Relaxed structures from a DFT study of interstitial H in amorphous Ga-Zn oxide (Ga:Zn = 5:1)

They can include metastable forms and reference structures, such as a clean host or a free molecule. Learned potentials proposed many of the starting structures, and made any amorphous part.

A periodic cell (Ga60HO102Zn12, charge +1), relaxed in HSE06:
175
Lattice="12.7802 0 0 0 12.7802 0 0 0 12.7802" pbc="T T T"
O 9.975 12.531 0.076
O 0.723 2.711 0.167
Ga 9.293 10.758 0.256
Ga 0.495 8.014 0.432
Ga 5.058 8.528 0.396
O 0.307 9.858 0.366
O 3.046 1.445 0.529
O 10.907 4.486 0.596
Zn 8.306 7.374 0.56
O 5.797 12.723 0.572
Ga 1.228 11.35 0.664
Ga 11.8 2.851 0.825
O 6.892 4.154 0.827
O 2.656 4.84 0.876
Ga 3.999 12.724 0.862
O 9.481 9.077 0.972
O 8.512 1.647 1.149
Ga 5.765 5.555 1.319
O 4.582 7.023 1.259
O 1.982 7.715 1.426
Zn 2.258 3.052 1.483
O 12.002 7.274 1.565
O 8.251 11.694 1.771
O 11.285 1.417 1.897
Ga 9.681 0.32 1.987
Ga 7.596 2.991 2.007
Ga 3.127 6.181 2.029
O 5.255 9.534 1.986
Ga 6.732 0.068 2.143
Ga 11.392 5.519 2.228
O 7.109 6.623 2.184
Ga 10.476 8.184 2.182
O 1.139 12.319 2.202
O 9.698 6.48 2.286
O 12.385 3.897 2.45
O 10.894 11.66 2.525
O 3.92 12.247 2.618
O 6.319 1.833 2.717
Ga 12.291 0.068 2.798
O 4.602 5.086 2.762
Zn 6.265 8.206 3.053
Ga 1.728 8.336 3.133
Ga 4.22 10.52 3.131
O 8.612 4.013 3.157
O 2.094 2.351 3.355
Ga 8.306 5.851 3.442
Zn 7.945 10.706 3.535
Zn 2.423 0.33 3.557
O 2.574 9.873 3.571
O 9.12 1.008 3.697
O 2.419 6.678 3.683
O 6.578 12.059 3.797
Ga 0.15 2.918 3.899
O 10.521 8.918 3.882
Zn 9.763 2.763 4.034
O 7.779 8.901 4.009
O 11.629 6.004 4.122
O 12.562 1.165 4.241
O 0.347 8.778 4.188
Ga 10.819 10.765 4.16
Ga 5.684 1.872 4.452
Ga 5.01 5.125 4.54
O 4.589 3.311 4.702
O 5.169 7.403 4.655
O 12.362 11.453 4.754
O 6.788 5.321 4.888
Ga 11.925 7.663 4.933
O 4.897 10.266 4.861
O 4.538 0.566 5.045
Ga 2.757 3.156 4.95
O 1.097 4.096 5.03
O 9.272 11.235 4.984
O 11.215 3.392 5.062
O 8.934 6.635 5.087
H 5.973 7.185 5.149
Zn 1.243 10.415 5.071
Ga 8.628 0.291 5.342
Ga 9.014 8.518 5.366
O 1.871 12.438 5.376
O 7.178 1.959 5.522
Ga 2.144 6.415 5.464
Ga 5.632 11.883 5.506
Ga 12.258 4.986 5.617
Ga 4.398 8.756 5.802
Ga 0.029 0.17 5.863
O 3.527 5.243 5.919
O 0.426 6.567 6.047
O 2.677 8.097 6.124
Ga 7.95 5.703 6.315
O 10.795 8.255 6.295
O 7.276 12.197 6.379
Ga 3.215 0.312 6.515
O 9.896 1.058 6.477
O 2.784 2.149 6.457
O 12.754 1.847 6.793
Ga 11.058 2.66 6.831
O 8.117 9.193 6.907
Ga 7.128 2.929 7.041
O 8.526 4.181 7.123
O 0.981 10.085 7.074
O 4.526 11.915 7.121
O 11.68 4.463 7.336
O 5.052 8.669 7.405
O 11.862 12.216 7.375
Ga 7.976 10.943 7.492
O 5.686 4.041 7.58
Ga 3.886 4.584 7.666
O 7.196 6.695 7.676
Ga 1.729 8.542 7.669
Ga 1.432 2.17 7.859
O 2.059 0.396 8.076
Ga 11.248 8.062 8.068
Ga 6.687 8.542 8.129
Ga 10.389 0.29 8.217
Ga 12.512 10.781 8.244
O 2.375 3.805 8.339
O 0.249 7.717 8.487
O 7.66 2.17 8.605
O 10.427 2.242 8.569
Ga 6.243 5.522 8.745
O 6.61 10.518 8.695
O 9.23 11.636 8.657
Ga 5.101 11.577 8.842
O 4.461 5.882 8.885
O 10.419 6.665 8.904
O 11.121 9.693 8.9
Ga 11.603 5.263 8.995
Zn 8.883 3.655 9.158
O 2.596 8.169 9.234
O 0.448 2.572 9.6
Ga 2.051 12.198 9.604
O 5.296 0.412 9.729
O 3.488 11.027 9.667
O 8.424 8.765 9.794
O 0.65 11.03 9.836
O 0.435 5.413 9.905
O 5.919 7.976 9.855
O 11.265 0.367 9.977
Ga 6.738 1.493 9.972
Ga 1.573 3.99 10.013
O 7.463 5.072 10.006
Ga 4.117 7.461 10.046
Ga 9.574 10.291 10
Ga 11.468 2.281 10.13
Zn 8.828 6.865 10.078
Ga 1.244 7.108 10.106
O 10.636 4.213 10.209
O 2.472 0.777 10.752
Zn 4.059 1.889 10.779
O 5.777 2.748 10.927
O 2.808 6.342 10.955
Ga 6.92 9.238 10.956
O 7.934 0.688 11.098
O 2.909 3.514 11.132
Zn 12.568 9.768 11.11
O 5.664 10.641 11.284
O 0.24 7.901 11.411
Ga 3.857 10.433 11.356
O 10.834 10.611 11.4
O 8.245 10.629 11.514
O 8.539 3.394 11.63
Ga 6.739 4.153 11.646
Ga 11.377 12.433 11.643
O 3.888 8.665 11.747
Zn 6.83 12.061 11.815
O 10.921 2.064 11.939
Ga 9.862 4.704 11.907
O 9.125 6.354 11.907
Ga 3.496 5.02 12.009
Ga 1.513 1.273 12.206
Ga 9.07 1.639 12.163
O 5.303 5.313 12.157
O 0.321 12.595 12.339
O 6.777 8.32 12.571
O 3.008 11.351 12.766

A periodic cell (Ga60HO102Zn12, charge +1), relaxed in r2SCAN:
175
Lattice="12.7802 0 0 0 12.7802 0 0 0 12.7802" pbc="T T T"
Ga 9.309 10.676 0.124
O 9.975 12.46 0.083
O 0.678 2.67 0.207
Ga 0.536 7.998 0.424
O 0.246 9.849 0.402
O 5.75 0.049 0.538
O 3.013 1.449 0.536
Ga 5.111 8.554 0.451
O 10.89 4.416 0.583
Zn 8.279 7.255 0.618
Ga 1.181 11.344 0.701
Ga 11.751 2.771 0.846
O 6.892 4.124 0.82
O 2.601 4.862 0.908
O 9.477 9.025 0.887
Ga 3.961 12.715 0.858
O 8.395 1.531 1.144
Ga 5.745 5.52 1.339
O 4.614 7.052 1.34
O 2.028 7.752 1.421
Zn 2.25 3.058 1.497
O 12.032 7.192 1.494
O 8.155 11.619 1.635
Ga 9.588 0.18 1.982
O 11.117 1.428 2.031
Ga 7.629 2.988 2.019
O 5.375 9.539 2.046
Ga 6.705 0.141 2.101
Ga 3.139 6.184 2.076
Ga 10.503 8.118 2.06
Ga 11.385 5.463 2.201
O 9.692 6.429 2.214
O 7.115 6.52 2.216
O 1.073 12.39 2.194
O 12.342 3.813 2.46
O 10.798 11.595 2.599
O 3.892 12.238 2.613
O 6.308 1.885 2.753
O 4.584 5.043 2.77
Ga 12.225 12.762 2.926
O 8.802 3.925 3.065
Ga 1.745 8.357 3.135
Ga 4.26 10.509 3.146
Zn 7.632 10.481 3.14
Zn 6.157 7.985 3.219
O 2.148 2.403 3.397
Ga 8.355 5.746 3.448
Zn 2.424 0.369 3.537
O 2.565 9.927 3.511
O 9.056 0.918 3.702
Zn 10.117 2.586 3.664
O 2.324 6.655 3.691
O 6.54 11.984 3.686
O 10.612 8.79 3.761
Ga 0.256 2.909 3.9
O 7.779 8.827 3.889
O 11.645 5.969 4.061
O 0.393 8.805 4.239
Ga 10.882 10.598 4.181
O 12.545 1.19 4.269
Ga 5.591 1.98 4.439
Ga 5.096 5.326 4.545
O 5.064 7.248 4.667
O 12.384 11.486 4.665
O 4.63 3.456 4.8
O 6.915 5.109 4.822
Ga 11.941 7.63 4.872
O 4.916 10.209 4.874
O 4.556 0.576 5.004
Ga 2.8 3.325 5.033
O 11.186 3.382 5.05
O 1.069 4.101 5.061
O 8.954 6.642 5.053
Zn 1.31 10.442 5.064
Ga 9.048 8.556 5.259
O 9.462 10.601 5.302
Ga 8.399 0.684 5.388
Ga 5.653 11.846 5.449
O 1.873 12.457 5.362
Ga 2.121 6.467 5.5
O 7.071 2.021 5.58
Ga 12.22 4.973 5.592
Ga 4.57 8.597 5.834
Ga 0.039 0.179 5.879
O 3.392 5.202 5.99
O 0.381 6.566 6.043
O 2.764 8.079 6.206
O 10.825 8.207 6.245
O 7.364 12.144 6.244
Ga 7.926 5.745 6.273
O 9.861 1.046 6.447
Ga 3.228 0.359 6.478
O 2.77 2.179 6.46
O 12.724 1.829 6.839
Ga 11.021 2.67 6.796
O 8.109 9.089 6.9
Ga 8.526 10.859 6.891
Ga 7.048 3.036 7.088
O 1.02 10.124 7.063
O 4.56 11.988 7.084
O 8.477 4.235 7.182
O 11.655 4.453 7.332
O 11.813 12.178 7.325
O 5.171 8.984 7.444
O 5.608 4.066 7.654
Ga 3.811 4.623 7.725
O 7.124 6.684 7.652
Ga 1.791 8.596 7.697
Ga 1.424 2.163 7.879
Ga 11.283 8.007 8.001
O 2.063 0.381 8.069
Ga 6.778 8.533 8.143
Ga 10.356 0.286 8.188
Ga 12.501 10.761 8.215
O 2.344 3.776 8.415
O 10.385 2.231 8.545
O 0.286 7.745 8.476
O 9.175 11.576 8.508
O 7.615 2.156 8.592
Ga 6.199 5.552 8.777
O 11.088 9.662 8.81
Ga 5.012 11.64 8.806
O 4.416 5.944 8.908
O 10.427 6.663 8.916
O 6.612 10.701 8.874
Ga 11.579 5.233 8.995
Zn 8.859 3.645 9.147
H 7.34 11.315 9.069
O 2.6 8.23 9.299
O 0.409 2.537 9.647
Ga 2.026 12.189 9.61
O 8.359 8.71 9.697
O 3.482 11.017 9.699
O 5.243 0.416 9.788
O 0.613 11.026 9.825
O 11.199 0.336 9.94
O 0.399 5.41 9.921
O 5.891 8.005 9.862
Ga 9.562 10.219 9.884
Ga 6.696 1.504 9.982
O 7.431 5.081 10.032
Ga 11.418 2.26 10.123
Ga 1.518 3.969 10.075
Zn 8.819 6.831 10.076
Ga 1.227 7.111 10.091
Ga 4.095 7.478 10.127
O 10.613 4.171 10.211
O 2.444 0.769 10.759
Zn 4.025 1.888 10.838
O 5.742 2.757 10.941
O 2.761 6.327 10.973
Ga 6.899 9.193 10.992
O 7.907 0.632 11.065
Zn 12.57 9.774 11.129
O 2.856 3.493 11.2
O 10.8 10.578 11.329
O 0.243 7.92 11.404
Ga 3.83 10.395 11.396
O 8.228 10.599 11.39
O 5.641 10.556 11.542
O 8.516 3.344 11.62
Ga 11.353 12.417 11.613
Ga 6.714 4.154 11.662
O 3.877 8.621 11.809
Zn 6.784 12.046 11.844
Ga 9.838 4.666 11.908
O 9.121 6.323 11.902
O 10.89 1.97 11.955
Ga 3.451 5.02 12.046
Ga 1.478 1.254 12.214
Ga 9.019 1.588 12.164
O 5.263 5.312 12.185
O 0.287 12.565 12.319
O 6.808 8.237 12.582
O 2.954 11.339 12.778

A periodic cell (Ga60HO102Zn12, charge +1), relaxed in HSE06:
175
Lattice="12.7802 0 0 0 12.7802 0 0 0 12.7802" pbc="T T T"
O 10.037 12.324 0.138
O 0.634 2.684 0.161
Ga 0.535 7.995 0.423
O 0.252 9.848 0.381
Ga 5.14 8.55 0.474
O 5.686 0.119 0.575
O 2.93 1.451 0.584
O 10.874 4.386 0.577
Zn 8.291 7.245 0.615
Ga 1.17 11.351 0.687
O 6.896 4.116 0.821
Ga 11.732 2.748 0.855
O 2.6 4.873 0.906
O 9.517 9.013 0.907
Ga 3.909 12.744 0.872
O 8.498 1.619 1.115
Ga 5.748 5.512 1.347
O 4.624 7.058 1.354
O 2.016 7.742 1.427
Zn 2.196 3.079 1.491
O 12.03 7.17 1.476
O 7.992 11.767 1.612
Ga 9.511 0.161 1.956
O 11.098 1.406 2.023
Ga 7.638 2.98 2.019
Ga 3.145 6.187 2.073
Ga 10.521 8.089 2.086
O 5.404 9.547 2.067
Ga 6.555 0.131 2.193
Ga 11.386 5.447 2.196
O 9.695 6.415 2.212
O 7.121 6.51 2.216
O 1.005 12.365 2.188
O 12.33 3.797 2.455
O 3.842 12.249 2.621
O 10.714 11.608 2.654
O 6.339 1.885 2.814
O 4.589 5.047 2.766
Ga 12.162 12.754 2.917
Zn 7.534 10.437 2.96
O 8.792 3.925 3.076
Ga 1.778 8.36 3.14
Ga 4.296 10.54 3.181
Zn 6.175 7.962 3.26
O 2.115 2.409 3.397
Zn 2.352 0.37 3.513
Ga 8.354 5.736 3.451
O 2.588 9.93 3.495
O 9.007 0.923 3.701
Zn 10.099 2.569 3.656
O 2.355 6.66 3.696
O 6.362 11.849 3.668
O 10.632 8.786 3.764
O 7.803 8.855 3.845
Ga 0.232 2.901 3.908
O 11.64 5.965 4.053
O 0.414 8.78 4.233
Ga 10.864 10.595 4.201
O 12.528 1.177 4.256
Ga 5.596 2.003 4.497
Ga 5.095 5.319 4.54
O 5.078 7.229 4.697
O 12.377 11.474 4.654
O 4.603 3.466 4.784
O 6.907 5.094 4.826
Ga 11.947 7.625 4.867
O 4.868 10.175 4.925
O 4.584 0.586 5.041
Ga 2.778 3.32 5.029
O 11.185 3.371 5.043
O 8.911 6.653 5.048
Zn 1.308 10.438 5.04
O 1.053 4.099 5.051
Ga 9.033 8.568 5.253
Ga 8.398 0.712 5.402
O 9.501 10.549 5.368
O 1.865 12.46 5.354
Ga 2.115 6.456 5.498
Ga 5.628 11.815 5.474
O 7.066 2.033 5.639
Ga 12.213 4.971 5.582
Ga 0.038 0.172 5.859
Ga 4.559 8.572 5.863
O 3.37 5.188 6.003
O 0.377 6.554 6.03
O 2.764 8.047 6.226
O 10.818 8.151 6.24
O 7.365 12.139 6.194
Ga 7.908 5.736 6.273
O 9.869 1.048 6.443
O 2.758 2.167 6.443
Ga 3.225 0.353 6.467
O 12.732 1.823 6.827
Ga 11.039 2.666 6.791
O 8.064 9.09 6.88
Ga 8.491 10.854 6.889
O 1.023 10.105 7.045
O 4.529 11.955 7.081
Ga 7.047 3.028 7.157
O 8.455 4.246 7.214
O 11.655 4.452 7.324
O 11.832 12.182 7.313
O 5.161 8.944 7.473
O 5.597 4.062 7.68
Ga 3.806 4.635 7.732
O 7.118 6.675 7.657
Ga 1.797 8.592 7.701
Ga 1.432 2.149 7.865
Ga 11.304 7.989 7.984
O 2.079 0.38 8.07
Ga 6.776 8.518 8.148
Ga 10.372 0.278 8.167
Ga 12.519 10.762 8.19
O 2.368 3.743 8.422
O 10.393 2.227 8.532
O 0.302 7.733 8.474
O 9.183 11.578 8.482
O 7.624 2.164 8.66
Ga 6.187 5.555 8.779
O 11.1 9.659 8.753
Ga 5.017 11.685 8.804
O 4.41 5.958 8.912
O 10.456 6.658 8.924
O 6.613 10.753 8.851
Ga 11.601 5.228 8.988
H 7.327 11.345 9.123
Zn 8.86 3.656 9.176
O 2.601 8.246 9.307
O 0.41 2.533 9.63
Ga 2.053 12.199 9.616
O 5.199 0.526 9.66
O 8.354 8.714 9.657
O 3.523 11.055 9.744
Ga 9.577 10.206 9.805
O 0.65 11.021 9.786
O 11.212 0.323 9.914
O 0.428 5.407 9.902
O 5.898 8.03 9.882
Ga 6.701 1.472 10.036
O 7.409 5.118 10.048
Ga 11.425 2.247 10.095
Ga 1.518 3.952 10.063
Zn 8.82 6.839 10.055
Ga 1.245 7.111 10.095
Ga 4.103 7.516 10.129
O 10.65 4.162 10.214
Zn 4.024 1.924 10.739
O 2.444 0.791 10.757
O 5.761 2.751 10.973
O 2.787 6.37 10.994
Ga 6.912 9.217 10.998
O 7.898 0.616 11.14
Zn 12.651 9.788 11.105
O 2.862 3.516 11.19
O 10.857 10.571 11.248
O 0.261 7.918 11.404
Ga 3.91 10.451 11.432
O 8.304 10.556 11.373
O 8.528 3.401 11.57
O 5.721 10.623 11.562
Ga 11.345 12.49 11.618
Ga 6.701 4.169 11.662
O 3.936 8.675 11.822
O 10.875 1.894 11.926
Ga 9.867 4.702 11.89
O 9.161 6.354 11.886
Ga 3.447 5.037 12.046
Ga 8.993 1.681 12.135
Zn 6.956 11.992 12.136
Ga 1.468 1.268 12.204
O 5.258 5.309 12.21
O 0.296 12.567 12.288
O 6.832 8.258 12.59
Ga 9.569 10.533 12.727
O 2.947 11.36 12.777

A periodic cell (Ga60HO102Zn12, charge +1), relaxed in r2SCAN:
175
Lattice="12.7802 0 0 0 12.7802 0 0 0 12.7802" pbc="T T T"
O 9.984 12.552 0.042
O 0.747 2.73 0.201
Ga 9.312 10.745 0.19
Ga 5.097 8.508 0.36
O 0.287 9.89 0.414
Zn 8.302 7.343 0.529
Ga 0.6 8.066 0.535
O 10.925 4.479 0.578
O 5.797 12.734 0.611
O 3.002 1.379 0.706
O 6.969 4.198 0.743
Ga 1.236 11.375 0.687
Ga 11.816 2.848 0.829
O 2.569 4.879 0.886
O 9.46 9.074 0.94
Ga 4.008 12.656 0.928
O 8.431 1.575 1.131
Ga 5.767 5.532 1.25
O 4.582 6.999 1.215
Zn 2.268 3.085 1.548
O 12.066 7.273 1.588
O 2.101 7.892 1.566
O 8.276 11.679 1.704
Ga 9.726 0.282 1.945
O 11.285 1.428 1.924
Ga 7.651 3.053 1.953
O 5.333 9.46 1.979
Ga 6.856 0.226 2.093
Ga 3.147 6.171 2.062
O 7.12 6.589 2.143
Ga 10.509 8.186 2.105
Ga 11.376 5.512 2.2
O 9.687 6.506 2.192
O 1.172 12.273 2.281
O 12.386 3.894 2.475
O 10.938 11.644 2.498
O 6.317 1.967 2.667
O 4.607 5.003 2.665
O 3.85 12.057 2.669
Ga 12.319 0.068 2.839
O 8.805 4.012 3.009
Zn 6.184 7.993 3.123
Ga 4.326 10.389 3.163
Ga 1.807 8.244 3.346
Ga 8.346 5.82 3.395
Zn 7.982 10.748 3.393
O 2.142 2.446 3.452
Zn 2.475 0.386 3.594
O 9.172 0.968 3.654
O 2.228 6.463 3.685
O 10.489 8.912 3.821
O 6.747 12.262 3.805
Zn 9.898 2.694 3.871
Ga 0.225 2.965 3.937
O 11.505 6.033 4.076
O 7.541 9.051 4.105
O 3.006 9.465 4.132
Ga 10.82 10.754 4.14
O 0.361 8.855 4.214
O 12.615 1.198 4.255
Ga 5.71 1.983 4.407
Ga 5.105 5.282 4.435
O 4.983 7.199 4.486
O 4.683 3.438 4.744
O 6.927 5.137 4.712
H 6.266 9.789 4.66
O 5.349 10.235 4.801
O 12.351 11.47 4.758
Ga 11.837 7.72 4.893
O 9.246 11.17 4.942
O 4.528 0.637 4.952
Ga 2.848 3.308 5.048
O 8.876 6.742 5.034
O 11.187 3.368 5.061
O 1.031 4.204 5.119
Zn 1.208 10.416 5.213
Ga 8.607 0.281 5.297
Ga 8.919 8.612 5.367
O 1.873 12.395 5.387
O 7.198 1.941 5.502
Ga 1.871 6.109 5.475
Ga 5.707 12.029 5.468
Ga 12.03 5.01 5.604
Ga 4.163 8.432 5.587
Ga 0.017 0.178 5.881
O 3.355 5.072 5.974
O 0.17 6.591 6.056
Ga 7.863 5.753 6.215
O 2.529 7.726 6.202
O 10.727 8.378 6.275
O 9.934 0.99 6.434
O 7.306 12.223 6.426
Ga 3.207 0.343 6.496
O 2.76 2.158 6.46
O 12.747 1.837 6.817
Ga 11.029 2.616 6.823
O 7.987 9.195 6.911
Ga 7.118 2.958 6.999
O 4.542 11.959 7.027
O 8.465 4.265 7.115
O 0.998 10.003 7.14
O 4.819 8.867 7.17
O 11.602 4.425 7.347
O 11.891 12.176 7.4
O 6.988 6.72 7.524
Ga 7.924 10.927 7.548
O 5.652 4.013 7.589
Ga 3.846 4.55 7.704
Ga 1.689 8.395 7.684
Ga 1.421 2.156 7.897
Ga 6.41 8.544 7.936
Ga 11.205 8.057 8.038
O 2.077 0.387 8.1
Ga 10.384 0.246 8.205
Ga 12.537 10.747 8.295
O 2.373 3.74 8.437
O 0.183 7.637 8.532
O 7.678 2.173 8.554
O 10.397 2.195 8.557
Ga 6.218 5.516 8.698
O 6.522 10.483 8.703
O 9.22 11.603 8.668
Ga 5.043 11.584 8.767
O 4.429 5.873 8.89
O 10.361 6.65 8.852
O 11.141 9.666 8.944
Ga 11.579 5.273 8.983
Zn 8.882 3.675 9.107
O 2.54 8.146 9.286
O 5.276 0.42 9.649
O 0.434 2.516 9.647
Ga 2.046 12.196 9.64
O 5.835 8.027 9.728
O 3.481 11.011 9.651
O 8.465 8.746 9.827
Ga 6.746 1.477 9.909
O 0.639 11.038 9.906
O 11.247 0.342 9.979
O 7.459 5.11 9.966
O 0.389 5.371 9.952
Ga 9.587 10.262 10.014
Ga 11.436 2.266 10.125
Ga 1.535 3.95 10.092
Zn 8.809 6.857 10.074
Ga 4.069 7.423 10.074
O 10.614 4.193 10.178
Ga 1.203 7.068 10.161
Zn 4.075 1.883 10.68
O 2.525 0.742 10.812
O 5.777 2.751 10.848
Ga 6.909 9.228 10.864
O 2.769 6.272 10.966
O 7.896 0.659 11.076
O 2.875 3.432 11.212
Zn 12.573 9.732 11.163
Ga 3.842 10.399 11.345
O 5.65 10.598 11.374
O 10.841 10.594 11.44
O 0.295 7.897 11.512
O 8.23 10.649 11.476
O 8.536 3.351 11.579
Ga 6.745 4.149 11.581
Ga 11.42 12.421 11.641
O 3.866 8.62 11.737
Zn 6.8 12.045 11.83
O 10.916 2.069 11.95
Ga 9.86 4.667 11.889
O 9.137 6.322 11.888
Ga 3.465 4.975 12.042
Ga 9.06 1.593 12.133
O 5.275 5.274 12.111
Ga 1.567 1.301 12.25
O 0.335 12.633 12.383
O 6.78 8.238 12.459
O 3.012 11.319 12.777

A periodic cell (Ga60HO102Zn12, charge +1), relaxed in HSE06:
175
Lattice="12.7802 0 0 0 12.7802 0 0 0 12.7802" pbc="T T T"
O 9.993 12.547 0.046
O 0.747 2.71 0.208
Ga 9.317 10.749 0.196
Ga 5.096 8.502 0.366
O 0.311 9.881 0.407
Zn 8.308 7.361 0.515
Ga 0.597 8.057 0.536
O 10.936 4.484 0.567
O 5.799 12.725 0.639
O 3.005 1.364 0.707
O 6.964 4.201 0.738
Ga 1.244 11.371 0.682
Ga 11.817 2.853 0.824
O 2.578 4.872 0.885
O 9.475 9.079 0.943
Ga 4.012 12.648 0.945
O 8.434 1.579 1.134
Ga 5.768 5.539 1.238
O 4.57 6.992 1.2
Zn 2.276 3.075 1.543
O 12.059 7.27 1.584
O 2.083 7.868 1.579
O 8.286 11.688 1.706
Ga 9.73 0.287 1.948
O 11.291 1.422 1.901
Ga 7.645 3.058 1.941
O 5.32 9.445 1.987
Ga 6.869 0.238 2.105
Ga 3.146 6.164 2.058
O 7.119 6.595 2.136
Ga 10.51 8.181 2.109
Ga 11.374 5.513 2.196
O 9.689 6.506 2.195
O 1.164 12.268 2.271
O 12.365 3.887 2.478
O 10.944 11.655 2.51
O 4.618 5.005 2.645
O 6.327 1.976 2.677
O 3.83 12.033 2.673
Ga 12.319 0.083 2.814
O 8.791 4.019 3
Zn 6.198 7.998 3.137
Ga 4.329 10.379 3.175
Ga 8.344 5.825 3.387
Ga 1.815 8.224 3.357
Zn 7.987 10.76 3.404
O 2.134 2.448 3.454
Zn 2.461 0.378 3.595
O 9.175 0.973 3.658
O 2.248 6.45 3.694
O 10.506 8.914 3.816
O 6.76 12.276 3.808
Zn 9.856 2.715 3.9
Ga 0.217 2.956 3.93
O 11.498 6.028 4.075
O 7.553 9.058 4.109
O 3.027 9.43 4.139
Ga 10.832 10.752 4.138
O 12.618 1.187 4.246
O 0.374 8.833 4.225
Ga 5.706 2 4.412
Ga 5.119 5.276 4.405
O 4.987 7.181 4.488
O 4.667 3.454 4.729
O 6.931 5.141 4.7
H 6.255 9.817 4.666
O 5.356 10.268 4.796
O 12.35 11.455 4.783
O 4.535 0.647 4.946
Ga 11.833 7.71 4.892
O 9.263 11.174 4.935
O 8.86 6.744 5.031
Ga 2.837 3.308 5.053
O 11.178 3.357 5.069
O 1.013 4.195 5.107
Zn 1.192 10.402 5.231
Ga 8.629 0.266 5.295
Ga 8.913 8.607 5.375
O 1.873 12.387 5.39
O 7.178 1.953 5.518
Ga 1.858 6.093 5.477
Ga 5.718 12.053 5.468
Ga 12.022 4.999 5.599
Ga 4.144 8.395 5.583
Ga 0.018 0.171 5.877
O 3.316 5.048 5.999
O 0.161 6.576 6.049
Ga 7.847 5.758 6.209
O 2.521 7.702 6.215
O 10.721 8.363 6.272
O 9.94 0.983 6.439
O 2.753 2.148 6.45
O 7.323 12.22 6.415
Ga 3.207 0.342 6.49
O 12.754 1.829 6.81
Ga 11.042 2.606 6.827
O 7.986 9.198 6.915
Ga 7.107 2.963 7.013
O 4.557 11.99 7.028
O 8.44 4.279 7.118
O 4.822 8.869 7.137
O 0.994 9.988 7.152
O 11.596 4.421 7.344
O 11.903 12.181 7.412
O 6.972 6.723 7.515
Ga 7.922 10.929 7.55
O 5.641 4.018 7.595
Ga 3.839 4.553 7.716
Ga 1.684 8.383 7.689
Ga 1.424 2.144 7.893
Ga 6.398 8.553 7.925
Ga 11.21 8.055 8.034
O 2.082 0.384 8.098
Ga 10.39 0.241 8.206
Ga 12.537 10.746 8.299
O 2.393 3.704 8.452
O 0.183 7.626 8.531
O 7.668 2.19 8.568
O 10.399 2.187 8.554
Ga 6.215 5.518 8.693
O 6.51 10.493 8.682
O 9.224 11.597 8.666
Ga 5.044 11.605 8.767
O 4.429 5.876 8.894
O 10.375 6.649 8.851
O 11.142 9.663 8.934
Ga 11.586 5.269 8.978
Zn 8.877 3.688 9.102
O 2.535 8.139 9.286
O 5.277 0.439 9.642
O 0.419 2.518 9.633
Ga 2.047 12.201 9.64
O 5.826 8.046 9.718
O 3.487 11.03 9.658
O 8.463 8.759 9.838
Ga 6.745 1.486 9.922
O 0.403 5.364 9.937
O 0.645 11.039 9.901
O 11.239 0.344 9.987
O 7.448 5.115 9.964
Ga 9.59 10.264 10.016
Ga 11.428 2.263 10.121
Ga 1.53 3.932 10.086
Zn 8.827 6.871 10.074
Ga 4.068 7.432 10.072
O 10.614 4.195 10.172
Ga 1.207 7.061 10.166
Zn 4.067 1.896 10.67
O 2.508 0.756 10.805
O 5.778 2.752 10.86
Ga 6.904 9.237 10.861
O 2.779 6.29 10.976
O 7.891 0.672 11.09
O 2.87 3.447 11.211
Zn 12.58 9.73 11.166
Ga 3.859 10.414 11.344
O 5.662 10.62 11.348
O 10.847 10.594 11.433
O 0.301 7.889 11.514
O 8.239 10.652 11.486
O 8.537 3.363 11.587
Ga 6.743 4.154 11.577
Ga 11.419 12.417 11.641
O 3.884 8.641 11.736
O 10.907 2.079 11.944
Ga 9.865 4.67 11.884
O 9.145 6.324 11.884
Zn 6.815 12.048 11.857
Ga 3.464 4.983 12.039
Ga 9.059 1.606 12.137
O 5.274 5.269 12.112
Ga 1.568 1.284 12.261
O 0.337 12.621 12.38
O 6.775 8.253 12.455
O 3.018 11.328 12.772
